Computed properties of RbCO3 (R-3c)

This crystal was modelled from CsCO3 (R-3c; itself a constructed crystal) by replacing Cs by Rb.

Our DFT code relaxed the cell in r2SCAN, with our DFT code's soft PAW datasets, plane waves to 500 eV, Gaussian smearing of 0.1 eV. A copy was also relaxed with the hybrid HSE06 (our DFT code) and PBEsol (our DFT code).

Computing times, on virtual CPUs of a shared AMD EPYC server
Method | k-points | One run
r2SCAN (our DFT code) | 7×7×7 | 41 s on 1 CPU
r2SCAN (VASP) | 7×7×7 | not given
PBEsol (our DFT code) | 7×7×7 | 45 s on 1 CPU
LAK (VASP) | 7×7×7 | not given
TM (VASP) | 7×7×7 | not given
HSE06 (our DFT code) | 7×7×7 | 33 s on 8 CPUs
HISS (our DFT code) | 7×7×7 | 32 s on 8 CPUs
One run is the wall time to compute the 10-atom cell from scratch, at fixed geometry with those k-points, plus any analysis of its bands, orbitals and charges, which differs between methods.

The formation energy's elemental references include diamond-cubic C. HSE06 tends to make a metal's bands too wide and its moments too large, so a GGA is often nearer to measurement. The density of states is a broadened average over interpolated bands, and can be 20% or more from the value at the Fermi level itself. A review of the runs doubts the density of states, as the average over energy may be far from the value at the Fermi level itself, and can even change the other way.

The crystal is trigonal (R-3c). Its primitive cell in extended XYZ format, in Å:
10
Lattice="-5.7512 0 0 2.8756 -4.9807 0 2.8756 1.6602 7.0391" pbc="T T T"
C 0 -3.32 1.76
C 0 0 5.279
O 1.268 -3.32 1.76
O -1.268 0 5.279
O -0.634 -2.222 1.76
O 0.634 -1.098 5.279
O -0.634 -4.419 1.76
O 0.634 1.098 5.279
Rb 2.876 -1.66 3.52
Rb 0 0 0

Formation energy (eV/atom): r2SCAN gives −1.429, HSE06 gives −1.254, PBEsol gives −1.419
Volume per atom (Å³): r2SCAN gives 20.16, HSE06 gives 20.81, PBEsol gives 20.03
Bulk modulus (GPa): HSE06 gives 14, PBEsol gives 15
Density of states at E_F (states/eV per atom): r2SCAN gives 1.10, HSE06 gives 1.08, PBEsol gives 1.10
Shear modulus (GPa): HSE06 gives 4, PBEsol gives 4
Debye temperature from elasticity (K): HSE06 gives 167, PBEsol gives 168

It has no band gap in r2SCAN, and the states at the Fermi level are mainly O p. It has none in HSE06 or HISS either. Local-orbital LDA in the program CP2K disagrees on the volume per atom, giving 18.29 Å³.

At 0 K, r2SCAN finds a vibration that is very soft or unstable, though PBEsol finds no imaginary vibration at the zone centre.